Relaxed structures from a DFT study of W(NtBu)2(NMe2)2 adsorbed on Ru(0001), with a full layer of H in fcc hollows

They can include metastable forms and reference structures, such as a clean host or a free molecule. Learned potentials proposed many of the starting structures, and made any amorphous part.

A slab (C12H55N4Ru100W), relaxed in r2SCAN+rVV10 with the first 50 atoms held:
172
Lattice="13.485 0 0 -6.7425 11.6784 0 0 0 31" pbc="T T F"
Ru 0 1.557 5
Ru 2.697 1.557 5
Ru 5.394 1.557 5
Ru 8.091 1.557 5
Ru 10.788 1.557 5
Ru -1.349 3.893 5
Ru 1.349 3.893 5
Ru 4.045 3.893 5
Ru 6.742 3.893 5
Ru 9.44 3.893 5
Ru -2.697 6.229 5
Ru 0 6.229 5
Ru 2.697 6.229 5
Ru 5.394 6.229 5
Ru 8.091 6.229 5
Ru -4.045 8.564 5
Ru -1.349 8.564 5
Ru 1.349 8.564 5
Ru 4.045 8.564 5
Ru 6.742 8.564 5
Ru -5.394 10.9 5
Ru -2.697 10.9 5
Ru 0 10.9 5
Ru 2.697 10.9 5
Ru 5.394 10.9 5
Ru 1.349 0.779 7.126
Ru 4.045 0.779 7.126
Ru 6.742 0.779 7.126
Ru 9.44 0.779 7.126
Ru 12.136 0.779 7.126
Ru 0 3.114 7.126
Ru 2.697 3.114 7.126
Ru 5.394 3.114 7.126
Ru 8.091 3.114 7.126
Ru 10.788 3.114 7.126
Ru -1.349 5.45 7.126
Ru 1.349 5.45 7.126
Ru 4.045 5.45 7.126
Ru 6.742 5.45 7.126
Ru 9.44 5.45 7.126
Ru -2.697 7.786 7.126
Ru 0 7.786 7.126
Ru 2.697 7.786 7.126
Ru 5.394 7.786 7.126
Ru 8.091 7.786 7.126
Ru -4.045 10.121 7.126
Ru -1.349 10.121 7.126
Ru 1.349 10.121 7.126
Ru 4.045 10.121 7.126
Ru 6.742 10.121 7.126
Ru 0.002 1.556 9.234
Ru 2.7 1.556 9.235
Ru 5.397 1.556 9.235
Ru 8.094 1.556 9.235
Ru 10.791 1.555 9.234
Ru -1.346 3.891 9.235
Ru 1.351 3.891 9.233
Ru 4.048 3.892 9.236
Ru 6.746 3.891 9.234
Ru 9.442 3.89 9.235
Ru -2.694 6.227 9.236
Ru 0.003 6.227 9.235
Ru 2.7 6.227 9.236
Ru 5.396 6.227 9.236
Ru 8.094 6.227 9.235
Ru -4.043 8.563 9.233
Ru -1.345 8.562 9.234
Ru 1.351 8.563 9.236
Ru 4.048 8.563 9.235
Ru 6.745 8.562 9.234
Ru -5.392 10.898 9.235
Ru -2.695 10.898 9.233
Ru 0.002 10.898 9.236
Ru 2.699 10.898 9.236
Ru 5.396 10.899 9.235
Ru 1.347 0.78 11.344
Ru 4.047 0.777 11.342
Ru 6.742 0.779 11.347
Ru 9.44 0.778 11.347
Ru 12.138 0.778 11.347
Ru 0.001 3.114 11.348
Ru 2.697 3.114 11.347
Ru 5.395 3.114 11.347
Ru 8.091 3.115 11.348
Ru 10.788 3.114 11.347
Ru -1.347 5.449 11.346
Ru 1.349 5.449 11.347
Ru 4.046 5.45 11.348
Ru 6.744 5.45 11.348
Ru 9.438 5.448 11.342
Ru -2.696 7.788 11.347
Ru -0.001 7.783 11.348
Ru 2.698 7.786 11.347
Ru 5.395 7.786 11.348
Ru 8.09 7.786 11.343
Ru -4.043 10.12 11.346
Ru -1.353 10.121 11.346
Ru 1.351 10.123 11.347
Ru 4.045 10.12 11.348
Ru 6.742 10.121 11.346
H 2.69 0 12.363
H 8.091 0.006 12.379
H 10.788 0.001 12.381
H -1.35 2.336 12.381
H 1.35 2.334 12.383
H 4.046 2.346 12.372
H 6.74 2.335 12.383
H 9.439 2.338 12.382
H -2.691 4.665 12.373
H -0.001 4.674 12.383
H 2.695 4.67 12.381
H 5.395 4.672 12.382
H 8.086 4.673 12.382
H -4.041 7.008 12.362
H -1.36 7.003 12.38
H 1.361 6.999 12.375
H 4.045 7.009 12.381
H 6.738 7.004 12.377
H -5.397 9.349 12.373
H -2.698 9.343 12.391
H 2.695 9.34 12.385
H 5.395 9.343 12.383
H -0.01 9.352 12.363
H -1.339 11.672 12.377
H 6.741 11.676 12.379
H 0.172 7.973 14.258
H 4.069 0.585 14.39
H -2.966 6.184 14.427
H 0.43 10.364 14.439
H 8.657 7.974 14.482
H -4.691 10.654 14.523
H 3.018 1.925 14.878
H 1.044 0.363 14.974
H 9.335 4.976 14.954
H 7.517 6.719 15.006
C 3.66 1.122 15.248
C 10.054 5.723 15.301
C 8.242 7.461 15.352
C 0.039 7.926 15.351
C -5.054 11.248 15.363
C 0.237 10.313 15.52
H -0.583 7.064 15.584
H 4.49 1.563 15.803
H 1.036 7.777 15.788
N -0.568 9.147 15.837
H -0.273 11.227 15.822
H -2.653 5.218 15.878
H 7.723 8.199 15.967
H 1.212 10.267 16.024
H -5.647 10.599 16.009
C 2.868 0.159 16.141
C 9.361 6.792 16.154
N -3.135 7.761 16.536
N -2.987 10.791 16.564
W -2.226 9.231 16.896
H 1.68 1.707 17.088
H 8.033 5.403 17.161
C 2.357 0.902 17.381
C 8.783 6.153 17.422
H 3.191 1.335 17.936
H 1.822 0.215 18.039
H 9.573 5.669 17.999
H 8.314 6.914 18.048
N -1.845 9.208 18.823
H -1.804 7.114 18.947
H -1.876 11.288 19.075
C -1.677 7.985 19.586
C -1.713 10.386 19.659
H -0.679 7.942 20.042
H -0.713 10.436 20.11
H -2.415 7.931 20.399
H -2.443 10.362 20.48

A slab (C12H55N4Ru100W), relaxed in r2SCAN+rVV10 with the first 50 atoms held:
172
Lattice="13.485 0 0 -6.7425 11.6784 0 0 0 31" pbc="T T F"
Ru 0 1.557 5
Ru 2.697 1.557 5
Ru 5.394 1.557 5
Ru 8.091 1.557 5
Ru 10.788 1.557 5
Ru -1.349 3.893 5
Ru 1.349 3.893 5
Ru 4.045 3.893 5
Ru 6.742 3.893 5
Ru 9.44 3.893 5
Ru -2.697 6.229 5
Ru 0 6.229 5
Ru 2.697 6.229 5
Ru 5.394 6.229 5
Ru 8.091 6.229 5
Ru -4.045 8.564 5
Ru -1.349 8.564 5
Ru 1.349 8.564 5
Ru 4.045 8.564 5
Ru 6.742 8.564 5
Ru -5.394 10.9 5
Ru -2.697 10.9 5
Ru 0 10.9 5
Ru 2.697 10.9 5
Ru 5.394 10.9 5
Ru 1.349 0.779 7.126
Ru 4.045 0.779 7.126
Ru 6.742 0.779 7.126
Ru 9.44 0.779 7.126
Ru 12.136 0.779 7.126
Ru 0 3.114 7.126
Ru 2.697 3.114 7.126
Ru 5.394 3.114 7.126
Ru 8.091 3.114 7.126
Ru 10.788 3.114 7.126
Ru -1.349 5.45 7.126
Ru 1.349 5.45 7.126
Ru 4.045 5.45 7.126
Ru 6.742 5.45 7.126
Ru 9.44 5.45 7.126
Ru -2.697 7.786 7.126
Ru 0 7.786 7.126
Ru 2.697 7.786 7.126
Ru 5.394 7.786 7.126
Ru 8.091 7.786 7.126
Ru -4.045 10.121 7.126
Ru -1.349 10.121 7.126
Ru 1.349 10.121 7.126
Ru 4.045 10.121 7.126
Ru 6.742 10.121 7.126
Ru 0.003 1.555 9.235
Ru 2.7 1.556 9.236
Ru 5.396 1.555 9.236
Ru 8.094 1.555 9.234
Ru 10.791 1.556 9.236
Ru -1.346 3.891 9.235
Ru 1.351 3.892 9.236
Ru 4.048 3.891 9.236
Ru 6.745 3.891 9.233
Ru 9.443 3.891 9.234
Ru -2.694 6.228 9.234
Ru 0.004 6.226 9.236
Ru 2.7 6.227 9.236
Ru 5.397 6.227 9.232
Ru 8.094 6.227 9.235
Ru -4.042 8.563 9.236
Ru -1.346 8.563 9.235
Ru 1.351 8.563 9.236
Ru 4.049 8.562 9.234
Ru 6.746 8.563 9.236
Ru -5.391 10.898 9.234
Ru -2.694 10.898 9.236
Ru 0.002 10.898 9.233
Ru 2.699 10.898 9.235
Ru 5.397 10.899 9.235
Ru 1.349 0.777 11.347
Ru 4.047 0.778 11.348
Ru 6.744 0.777 11.345
Ru 9.439 0.778 11.348
Ru 12.137 0.777 11.348
Ru -0.002 3.114 11.346
Ru 2.7 3.113 11.349
Ru 5.394 3.116 11.346
Ru 8.094 3.113 11.343
Ru 10.788 3.115 11.348
Ru -1.348 5.449 11.348
Ru 6.742 5.449 11.344
Ru 1.349 5.451 11.35
Ru 4.048 5.45 11.35
Ru 9.441 5.45 11.346
Ru -2.697 7.785 11.347
Ru 0 7.787 11.347
Ru 2.699 7.786 11.346
Ru 5.393 7.784 11.344
Ru 8.094 7.785 11.347
Ru -4.045 10.121 11.347
Ru -1.348 10.122 11.347
Ru 1.348 10.122 11.347
Ru 4.047 10.122 11.345
Ru 6.743 10.121 11.348
H 2.696 0.003 12.382
H 5.393 0.003 12.383
H 8.092 0 12.383
H 10.787 0.002 12.381
H -1.349 2.336 12.381
H 1.336 2.33 12.373
H 4.048 2.331 12.38
H 6.75 2.337 12.364
H 9.437 2.336 12.383
H -2.699 4.673 12.382
H -0.01 4.664 12.379
H 2.713 4.678 12.372
H 5.389 4.673 12.384
H 8.095 4.671 12.367
H -1.346 7.006 12.382
H 1.348 7.024 12.375
H 4.042 7.001 12.381
H 6.751 7.003 12.368
H 9.437 7.006 12.383
H -2.697 9.344 12.38
H -0.001 9.343 12.382
H 2.691 9.347 12.371
H 5.396 9.344 12.376
H 8.088 9.341 12.382
H -6.743 11.677 12.383
H 1.47 5.577 14.245
H 2.381 3.294 14.312
H 5.639 2.634 14.509
H 6.876 4.894 14.537
H 5.923 7.443 14.516
H 3.535 8.38 14.475
H 7.132 1.823 15.012
H 8.349 4.029 15.014
H 6.517 9.041 15.006
H 4.171 9.96 14.964
C 1.497 5.602 15.346
C 3.794 9.002 15.335
C 6.232 2.33 15.374
C 2.344 3.358 15.411
C 7.45 4.525 15.391
C 6.129 8.087 15.374
H 1.359 2.985 15.724
H 0.508 5.278 15.698
H 1.667 6.63 15.662
H 3.115 2.707 15.817
N 2.539 4.728 15.845
H 2.887 9.183 15.916
H 5.645 1.623 15.964
H 7.748 5.381 15.997
H 6.897 7.607 15.984
C 6.601 3.557 16.217
C 4.853 8.296 16.191
N 5.38 4.19 16.629
N 4.315 7.029 16.604
W 4.058 5.316 16.951
H 8.306 2.624 17.181
H 5.559 10.107 17.152
C 5.16 9.132 17.438
C 7.375 3.118 17.466
H 4.254 9.286 18.026
H 6.779 2.422 18.058
H 7.612 3.985 18.085
H 5.896 8.621 18.062
N 3.648 5.176 18.868
H 2.911 7.132 19.044
H 4.361 3.214 19.067
C 3.893 3.991 19.668
C 3.061 6.244 19.655
H 2.956 3.596 20.083
H 2.091 5.938 20.07
H 4.555 4.224 20.514
H 3.713 6.507 20.5

A slab (C12H55N4Ru100W), relaxed in r2SCAN+rVV10 with the first 50 atoms held:
172
Lattice="13.485 0 0 -6.7425 11.6784 0 0 0 31" pbc="T T F"
Ru 0 1.557 5
Ru 2.697 1.557 5
Ru 5.394 1.557 5
Ru 8.091 1.557 5
Ru 10.788 1.557 5
Ru -1.349 3.893 5
Ru 1.349 3.893 5
Ru 4.045 3.893 5
Ru 6.742 3.893 5
Ru 9.44 3.893 5
Ru -2.697 6.229 5
Ru 0 6.229 5
Ru 2.697 6.229 5
Ru 5.394 6.229 5
Ru 8.091 6.229 5
Ru -4.045 8.564 5
Ru -1.349 8.564 5
Ru 1.349 8.564 5
Ru 4.045 8.564 5
Ru 6.742 8.564 5
Ru -5.394 10.9 5
Ru -2.697 10.9 5
Ru 0 10.9 5
Ru 2.697 10.9 5
Ru 5.394 10.9 5
Ru 1.349 0.779 7.126
Ru 4.045 0.779 7.126
Ru 6.742 0.779 7.126
Ru 9.44 0.779 7.126
Ru 12.136 0.779 7.126
Ru 0 3.114 7.126
Ru 2.697 3.114 7.126
Ru 5.394 3.114 7.126
Ru 8.091 3.114 7.126
Ru 10.788 3.114 7.126
Ru -1.349 5.45 7.126
Ru 1.349 5.45 7.126
Ru 4.045 5.45 7.126
Ru 6.742 5.45 7.126
Ru 9.44 5.45 7.126
Ru -2.697 7.786 7.126
Ru 0 7.786 7.126
Ru 2.697 7.786 7.126
Ru 5.394 7.786 7.126
Ru 8.091 7.786 7.126
Ru -4.045 10.121 7.126
Ru -1.349 10.121 7.126
Ru 1.349 10.121 7.126
Ru 4.045 10.121 7.126
Ru 6.742 10.121 7.126
Ru 0.002 1.555 9.234
Ru 2.699 1.555 9.235
Ru 5.397 1.555 9.234
Ru 8.094 1.556 9.236
Ru 10.791 1.556 9.235
Ru -1.346 3.892 9.236
Ru 1.351 3.891 9.234
Ru 4.049 3.891 9.233
Ru 6.746 3.892 9.235
Ru 9.442 3.891 9.236
Ru -2.694 6.227 9.236
Ru 0.002 6.227 9.235
Ru 2.7 6.227 9.235
Ru 5.397 6.227 9.236
Ru 8.094 6.228 9.233
Ru -4.044 8.562 9.234
Ru -1.346 8.563 9.235
Ru 1.351 8.563 9.235
Ru 4.048 8.563 9.236
Ru 6.746 8.562 9.233
Ru -5.392 10.898 9.236
Ru -2.694 10.898 9.236
Ru 0.003 10.898 9.236
Ru 2.7 10.899 9.236
Ru 5.396 10.898 9.235
Ru 1.35 0.779 11.343
Ru 4.047 0.778 11.345
Ru 6.743 0.779 11.347
Ru 9.44 0.779 11.348
Ru 12.136 0.778 11.346
Ru 0.002 3.114 11.347
Ru 2.697 3.115 11.345
Ru 5.395 3.113 11.346
Ru 8.091 3.114 11.348
Ru 10.788 3.113 11.348
Ru -1.348 5.449 11.348
Ru 1.348 5.448 11.347
Ru 4.046 5.449 11.343
Ru 6.744 5.45 11.347
Ru 9.439 5.45 11.348
Ru -2.699 7.787 11.346
Ru 0.002 7.788 11.345
Ru 2.696 7.786 11.345
Ru 5.395 7.785 11.348
Ru 8.091 7.786 11.347
Ru -4.045 10.122 11.348
Ru -1.348 10.122 11.348
Ru 1.349 10.12 11.348
Ru 4.046 10.12 11.349
Ru 6.742 10.12 11.347
H 5.394 0 12.382
H 8.09 0 12.38
H 10.789 0.001 12.382
H -1.342 2.329 12.377
H 1.35 2.344 12.376
H 4.05 2.344 12.37
H 6.739 2.336 12.382
H 9.439 2.337 12.383
H 0.009 4.664 12.382
H 2.687 4.67 12.376
H 5.402 4.666 12.371
H 8.09 4.673 12.382
H 10.778 4.676 12.376
H -4.044 7.007 12.382
H -1.353 7.023 12.368
H 1.337 7.001 12.376
H 4.055 7.007 12.37
H 6.739 7.007 12.383
H -5.395 9.346 12.382
H -2.699 9.344 12.383
H 0 9.342 12.383
H 2.697 9.345 12.383
H 5.392 9.341 12.383
H -4.045 11.675 12.377
H 6.732 11.671 12.369
H -0.963 5.955 14.311
H 0.731 1.1 14.446
H -1.707 3.681 14.445
H 3.083 2.137 14.537
H 3.886 4.77 14.456
H 2.577 6.984 14.478
H -5.332 11.215 14.931
H 3.723 0.547 14.994
H 5.323 5.665 14.982
H 4.027 7.834 15.037
C 1 0.48 15.303
C 4.435 5.129 15.328
C 3.301 1.479 15.381
C -0.795 5.97 15.398
C 3.142 7.281 15.364
C -1.545 3.695 15.533
H 0.026 6.652 15.612
H 0.092 0.267 15.87
H -1.283 2.688 15.856
H 4.753 4.262 15.91
N -0.495 4.635 15.875
H -1.713 6.359 15.861
H 4.047 1.968 16.011
H 10.988 3.981 16.001
H 2.517 7.944 15.966
C 2.024 1.212 16.179
C 3.543 6.041 16.173
N 1.437 2.452 16.603
N 2.343 5.352 16.554
W 1.097 4.155 16.927
H -3.953 11.095 17.125
H 5.206 7.001 17.184
C 2.345 0.371 17.419
C 4.289 6.467 17.444
H 1.437 0.169 17.989
H 4.549 5.591 18.039
H 3.664 7.125 18.05
H 3.049 0.901 18.064
N 0.748 4.29 18.856
H 1.269 6.318 18.977
H 0.218 2.278 19.111
C 0.913 5.514 19.617
C 0.303 3.192 19.694
H -0.673 3.413 20.145
H -0.037 5.824 20.072
H 1.638 5.37 20.431
H 1.014 3.019 20.514

A slab (C12H55N4Ru100W), relaxed in r2SCAN+rVV10 with the first 50 atoms held:
172
Lattice="13.485 0 0 -6.7425 11.6784 0 0 0 31" pbc="T T F"
Ru 0 1.557 5
Ru 2.697 1.557 5
Ru 5.394 1.557 5
Ru 8.091 1.557 5
Ru 10.788 1.557 5
Ru -1.349 3.893 5
Ru 1.349 3.893 5
Ru 4.045 3.893 5
Ru 6.742 3.893 5
Ru 9.44 3.893 5
Ru -2.697 6.229 5
Ru 0 6.229 5
Ru 2.697 6.229 5
Ru 5.394 6.229 5
Ru 8.091 6.229 5
Ru -4.045 8.564 5
Ru -1.349 8.564 5
Ru 1.349 8.564 5
Ru 4.045 8.564 5
Ru 6.742 8.564 5
Ru -5.394 10.9 5
Ru -2.697 10.9 5
Ru 0 10.9 5
Ru 2.697 10.9 5
Ru 5.394 10.9 5
Ru 1.349 0.779 7.126
Ru 4.045 0.779 7.126
Ru 6.742 0.779 7.126
Ru 9.44 0.779 7.126
Ru 12.136 0.779 7.126
Ru 0 3.114 7.126
Ru 2.697 3.114 7.126
Ru 5.394 3.114 7.126
Ru 8.091 3.114 7.126
Ru 10.788 3.114 7.126
Ru -1.349 5.45 7.126
Ru 1.349 5.45 7.126
Ru 4.045 5.45 7.126
Ru 6.742 5.45 7.126
Ru 9.44 5.45 7.126
Ru -2.697 7.786 7.126
Ru 0 7.786 7.126
Ru 2.697 7.786 7.126
Ru 5.394 7.786 7.126
Ru 8.091 7.786 7.126
Ru -4.045 10.121 7.126
Ru -1.349 10.121 7.126
Ru 1.349 10.121 7.126
Ru 4.045 10.121 7.126
Ru 6.742 10.121 7.126
Ru 0.003 1.555 9.234
Ru 2.7 1.556 9.236
Ru 5.397 1.556 9.235
Ru 8.094 1.555 9.234
Ru 10.79 1.555 9.235
Ru -1.345 3.891 9.233
Ru 1.352 3.892 9.234
Ru 4.049 3.891 9.237
Ru 6.745 3.892 9.236
Ru 9.442 3.891 9.234
Ru -2.694 6.227 9.235
Ru 0.003 6.227 9.236
Ru 2.7 6.228 9.234
Ru 5.397 6.227 9.236
Ru 8.093 6.227 9.235
Ru -4.043 8.563 9.234
Ru -1.346 8.563 9.236
Ru 1.352 8.562 9.233
Ru 4.047 8.562 9.234
Ru 6.745 8.563 9.234
Ru -5.391 10.898 9.236
Ru -2.694 10.899 9.236
Ru 0.003 10.898 9.234
Ru 2.7 10.898 9.236
Ru 5.397 10.898 9.235
Ru 1.349 0.779 11.347
Ru 4.046 0.779 11.347
Ru 6.743 0.778 11.346
Ru 9.441 0.779 11.343
Ru 12.138 0.777 11.344
Ru 0.002 3.114 11.345
Ru 2.697 3.114 11.348
Ru 5.393 3.113 11.348
Ru 8.094 3.115 11.347
Ru 10.788 3.115 11.345
Ru -1.348 5.45 11.344
Ru 1.349 5.45 11.347
Ru 6.744 5.449 11.349
Ru 9.439 5.447 11.346
Ru 4.045 5.45 11.348
Ru -2.697 7.786 11.344
Ru 0 7.785 11.348
Ru 2.697 7.786 11.347
Ru 5.393 7.787 11.346
Ru 8.092 7.788 11.345
Ru -4.045 10.12 11.348
Ru -1.348 10.12 11.348
Ru 1.348 10.12 11.347
Ru 4.046 10.122 11.348
Ru 6.743 10.122 11.348
H 0 0.001 12.381
H 2.696 0 12.38
H 5.395 0.002 12.382
H -1.343 2.342 12.367
H 1.345 2.336 12.382
H 4.045 2.337 12.383
H 6.751 2.328 12.375
H 9.44 2.345 12.376
H 0.008 4.666 12.374
H 2.696 4.673 12.382
H 5.383 4.674 12.376
H 8.101 4.663 12.382
H 10.778 4.67 12.375
H -1.341 7.009 12.372
H 1.346 7.007 12.382
H 4.048 7.006 12.382
H 6.74 7.025 12.368
H 9.425 7.001 12.371
H -5.393 9.341 12.382
H -2.698 9.347 12.382
H -0.001 9.341 12.383
H 2.696 9.346 12.382
H 5.392 9.344 12.383
H 1.338 11.672 12.371
H 4.048 11.676 12.376
H 6.924 5.785 14.271
H 8.968 1.046 14.438
H 11.234 2.264 14.52
H 6.311 3.487 14.45
H -1.569 4.929 14.462
H -3.005 7.058 14.454
H 3.016 11.217 14.933
H 11.985 0.72 14.966
H -0.204 5.914 15.017
H -1.629 7.997 15.053
C 9.283 0.453 15.299
C -1.062 5.321 15.346
C 11.504 1.62 15.359
C 7.124 5.825 15.354
C -2.485 7.388 15.355
C 6.503 3.516 15.533
H 7.914 6.553 15.53
N 7.508 4.517 15.84
H 6.2 6.174 15.836
H 8.393 0.181 15.871
H 6.831 2.527 15.851
H -0.701 4.476 15.934
H -3.167 8.008 15.94
H 12.219 2.157 15.985
H 5.55 3.749 16.027
C 10.254 1.264 16.166
C -2.027 6.174 16.172
N 10.293 5.411 16.525
N 9.58 2.46 16.587
W 9.125 4.139 16.899
H 4.415 11.215 17.116
H -0.45 7.231 17.222
C 10.643 0.455 17.408
C -1.339 6.642 17.459
H 9.755 0.186 17.983
H 11.306 1.04 18.048
H -1.039 5.782 18.061
H -2.017 7.259 18.052
N 8.759 4.257 18.825
H 9.08 6.329 18.911
H 8.431 2.207 19.114
C 8.811 5.503 19.567
C 8.424 3.135 19.681
H 7.839 5.725 20.027
H 7.43 3.266 20.128
H 9.554 5.443 20.375
H 9.147 3.048 20.504

The free adsorbate (C12H30N4W), relaxed in r2SCAN+rVV10:
47
C12H30N4W
W 0.649 -0.029 0.306
C -0.471 -3.532 -1.385
C -1.202 -2.456 -0.573
C -1.873 -3.093 0.651
C -2.257 -1.773 -1.447
N -0.234 -1.5 -0.117
H 0.287 -4.021 -0.77
H 0.021 -3.083 -2.249
H -1.174 -4.29 -1.738
H -2.371 -2.327 1.247
H -2.613 -3.834 0.341
H -1.129 -3.587 1.278
H -1.781 -1.295 -2.305
H -2.781 -1.007 -0.875
H -2.986 -2.5 -1.811
C -1.196 3.545 0.711
C -1.013 2.567 -0.456
C -2.367 1.975 -0.857
C -0.391 3.296 -1.653
N -0.117 1.527 -0.039
H -1.618 3.027 1.573
H -0.235 3.973 1.001
H -1.868 4.359 0.429
H -2.242 1.28 -1.687
H -2.803 1.432 -0.017
H -3.059 2.764 -1.161
H 0.571 3.729 -1.376
H -1.047 4.1 -1.996
H -0.231 2.599 -2.477
C 1.1 1.084 3.091
N 0.956 -0.086 2.245
C 1.078 -1.314 3.008
H 2.094 1.115 3.557
H 0.962 1.995 2.512
H 0.358 1.07 3.902
H 2.07 -1.392 3.475
H 0.932 -2.18 2.366
H 0.331 -1.348 3.813
C 2.964 -1.284 -1.194
N 2.327 -0.073 -0.713
C 3.082 1.111 -1.08
H 2.364 -2.157 -0.945
H 3.961 -1.409 -0.75
H 3.092 -1.249 -2.285
H 2.57 2.011 -0.745
H 3.208 1.168 -2.171
H 4.085 1.094 -0.632

A slab (C12H55N4Ru100W), relaxed in rev-vdW-DF2 with the first 50 atoms held:
172
Lattice="13.5565 0 0 -6.7782 11.7403 0 0 0 31.1643" pbc="T T F"
Ru 0 1.565 5.027
Ru 2.711 1.565 5.027
Ru 5.423 1.565 5.027
Ru 8.134 1.565 5.027
Ru 10.845 1.565 5.027
Ru -1.356 3.914 5.027
Ru 1.356 3.914 5.027
Ru 4.066 3.914 5.027
Ru 6.778 3.914 5.027
Ru 9.49 3.914 5.027
Ru -2.711 6.262 5.027
Ru 0 6.262 5.027
Ru 2.711 6.262 5.027
Ru 5.423 6.262 5.027
Ru 8.134 6.262 5.027
Ru -4.066 8.609 5.027
Ru -1.356 8.609 5.027
Ru 1.356 8.609 5.027
Ru 4.066 8.609 5.027
Ru 6.778 8.609 5.027
Ru -5.423 10.958 5.027
Ru -2.711 10.958 5.027
Ru 0 10.958 5.027
Ru 2.711 10.958 5.027
Ru 5.423 10.958 5.027
Ru 1.356 0.783 7.164
Ru 4.066 0.783 7.164
Ru 6.778 0.783 7.164
Ru 9.49 0.783 7.164
Ru 12.2 0.783 7.164
Ru 0 3.131 7.164
Ru 2.711 3.131 7.164
Ru 5.423 3.131 7.164
Ru 8.134 3.131 7.164
Ru 10.845 3.131 7.164
Ru -1.356 5.479 7.164
Ru 1.356 5.479 7.164
Ru 4.066 5.479 7.164
Ru 6.778 5.479 7.164
Ru 9.49 5.479 7.164
Ru -2.711 7.827 7.164
Ru 0 7.827 7.164
Ru 2.711 7.827 7.164
Ru 5.423 7.827 7.164
Ru 8.134 7.827 7.164
Ru -4.066 10.175 7.164
Ru -1.356 10.175 7.164
Ru 1.356 10.175 7.164
Ru 4.066 10.175 7.164
Ru 6.778 10.175 7.164
Ru 0.002 1.564 9.284
Ru 2.714 1.564 9.284
Ru 5.426 1.564 9.283
Ru 8.137 1.564 9.284
Ru 10.848 1.564 9.284
Ru -1.353 3.912 9.284
Ru 1.358 3.912 9.283
Ru 4.07 3.912 9.285
Ru 6.781 3.912 9.283
Ru 9.492 3.911 9.284
Ru -2.708 6.26 9.284
Ru 0.003 6.261 9.284
Ru 2.714 6.26 9.285
Ru 5.425 6.26 9.285
Ru 8.136 6.26 9.283
Ru -4.064 8.608 9.282
Ru -1.353 8.608 9.283
Ru 1.359 8.608 9.285
Ru 4.07 8.608 9.284
Ru 6.781 8.608 9.283
Ru -5.42 10.956 9.284
Ru -2.709 10.956 9.281
Ru 0.003 10.956 9.284
Ru 2.714 10.956 9.285
Ru 5.425 10.956 9.284
Ru 1.355 0.784 11.403
Ru 4.069 0.782 11.401
Ru 6.778 0.783 11.406
Ru 9.491 0.782 11.406
Ru 12.203 0.782 11.406
Ru 0.002 3.13 11.407
Ru 2.712 3.13 11.405
Ru 5.424 3.13 11.406
Ru 8.135 3.131 11.407
Ru 10.846 3.131 11.406
Ru -1.354 5.478 11.405
Ru 1.357 5.478 11.406
Ru 4.068 5.478 11.407
Ru 6.78 5.479 11.407
Ru 9.489 5.477 11.402
Ru -2.71 7.828 11.406
Ru 0 7.824 11.407
Ru 2.713 7.827 11.406
Ru 5.424 7.827 11.407
Ru 8.134 7.827 11.402
Ru -4.064 10.173 11.404
Ru -1.359 10.175 11.404
Ru 1.359 10.176 11.405
Ru 4.067 10.174 11.407
Ru 6.779 10.175 11.405
H 2.708 0 12.434
H 8.134 0.004 12.448
H 10.845 0.001 12.449
H -1.356 2.349 12.45
H 9.489 2.35 12.45
H 4.066 2.355 12.442
H -2.708 4.693 12.444
H -4.063 7.046 12.436
H -1.366 7.041 12.449
H 1.365 7.039 12.445
H 4.067 7.046 12.45
H 6.776 7.042 12.448
H -5.424 9.398 12.445
H -0.008 9.401 12.433
H -6.778 11.739 12.449
H -1.35 11.736 12.448
H 1.358 2.346 12.451
H 6.777 2.347 12.451
H -0.001 4.699 12.451
H 2.71 4.695 12.45
H 5.424 4.697 12.45
H 8.132 4.698 12.451
H -2.71 9.392 12.458
H 2.709 9.39 12.452
H 5.424 9.393 12.451
H 0.127 8.028 14.355
H 4.09 0.684 14.529
H 0.41 10.448 14.53
H -3.019 6.218 14.586
H 8.7 8.043 14.611
H -4.702 10.795 14.635
H 1.057 0.436 15.125
H 3.037 2.021 15.067
H 9.339 5.029 15.163
H 7.537 6.81 15.174
C 3.685 1.199 15.412
C 10.074 5.784 15.484
C 8.28 7.554 15.503
C 0.023 7.993 15.46
C -5.066 11.372 15.497
C 0.242 10.389 15.623
H -0.599 7.128 15.721
H 1.039 7.844 15.875
H -0.25 11.313 15.95
H 4.526 1.629 15.978
N -0.568 9.225 15.954
H -2.698 5.282 16.071
H 7.77 8.319 16.106
H 1.238 10.325 16.105
H -5.661 10.701 16.133
C 2.894 0.211 16.288
C 9.395 6.885 16.32
N -3.154 7.849 16.684
N -2.989 10.898 16.693
W -2.229 9.326 17.029
H 1.696 1.747 17.269
H 8.038 5.532 17.361
C 2.378 0.929 17.548
C 8.808 6.279 17.607
H 3.216 1.355 18.12
H 1.837 0.223 18.195
H 9.596 5.788 18.197
H 8.35 7.066 18.223
N -1.828 9.312 18.964
H -1.832 7.208 19.116
H -1.807 11.407 19.182
C -1.669 8.092 19.742
C -1.655 10.503 19.781
H -0.654 8.031 20.179
H -0.639 10.537 20.22
H -2.393 8.067 20.581
H -2.378 10.508 20.621
